Relaxed surfaces of AgO (I41/a)

Miller indices refer to the conventional cell with roughly a = 6.8 Å, c = 9.1 Å. A slab's termination, or an adsorbate's site, needn't be the most stable one. Unless it was free, the lattice is the bulk crystal's, which may come from another functional.

A (231) slab (48 Ag and 48 O atoms), relaxed in r2SCAN with the first 38 atoms held:
96
Lattice="6.6773 0 0 -2.5666 17.3606 0 0 0 25.5332" pbc="T T F"
O 2.935 13.02 10.807
Ag 2.055 5.993 10.911
Ag 5.394 5.993 10.911
Ag 0.772 14.674 10.911
Ag 4.111 14.674 10.911
O -1.391 16.327 11.015
O 2.505 15.663 11.664
Ag 0.154 0.516 11.839
Ag 3.493 0.516 11.839
O -0.044 7.48 11.807
Ag -1.129 9.197 11.839
Ag 2.21 9.197 11.839
O 0.541 10.354 11.799
O 3.879 8.04 11.879
O 4.464 10.914 11.87
O 1.915 2.73 12.014
O 5.81 2.066 12.663
Ag 0.309 3.72 12.767
Ag 3.647 3.72 12.767
Ag -0.975 12.4 12.767
Ag 2.364 12.4 12.767
O 1.485 5.373 12.87
O 5.38 4.71 13.519
Ag 0.463 6.923 13.694
Ag 3.802 6.923 13.694
O 0.265 13.887 13.663
O 4.187 14.447 13.735
Ag -0.82 15.604 13.694
Ag 2.519 15.604 13.694
O 0.85 16.76 13.654
O -1.905 17.321 13.726
O 2.224 9.137 13.87
O -0.558 8.473 14.519
Ag 1.901 1.446 14.622
Ag 5.24 1.446 14.622
Ag 0.618 10.127 14.622
Ag 3.956 10.127 14.622
O 1.794 11.78 14.726
O 4.927 3.855 7.381
Ag 0.208 3.939 7.652
Ag 1.989 10.82 7.84
O 1.312 15.748 8.038
O 2.2 3.575 8.052
Ag 3.591 5.071 8.085
O 3.6 12.403 8.128
O 4.827 6.713 8.177
O 0.723 12.807 8.188
Ag -1.102 13.901 8.179
Ag 2.345 14.015 8.19
O 3.933 15.22 8.327
Ag 0.189 6.565 8.458
O 2.262 6.488 8.813
Ag 3.523 8.108 8.923
Ag 2.65 17.05 8.948
O 4.727 9.755 8.953
Ag -0.349 16.411 9.148
Ag 0.052 9.266 9.162
O 2.078 9.233 9.753
O 6.422 1.095 9.908
Ag 3.991 11.493 9.928
O 3.588 1.606 10.001
Ag 1.981 2.949 9.977
Ag 5.259 2.755 10.112
O 0.205 3.983 10.127
Ag 0.633 11.789 10.125
O 4.106 4.301 10.823
O -0.928 13.4 10.907
O -1.029 11.404 14.623
O 3.16 3.138 14.689
Ag 1.988 4.668 15.349
O 0.398 3.382 15.391
Ag 3.909 13.149 15.442
Ag 5.293 4.395 15.541
O 3.717 5.791 15.568
O 0.854 6.342 15.63
Ag 0.773 13.3 15.583
O 2.713 15.555 15.742
Ag 5.015 8.365 16.356
O -0.115 14.967 16.407
Ag -2.203 16.804 16.417
Ag 1.138 16.549 16.494
O 4.886 0.816 16.6
Ag 2.039 7.76 16.636
O 2.232 0.47 17.043
O 0.814 9.631 17.23
Ag -0.856 10.86 17.299
O 4.062 12.034 17.349
Ag 3.521 2.126 17.368
O 4.92 3.67 17.445
Ag 2.38 10.863 17.384
O 1.046 12.409 17.37
O 3.408 9.077 17.526
Ag -1.42 13.863 17.692
Ag 0.274 3.253 17.851
Ag 3.091 5.312 17.868
O 2.259 3.318 18.328
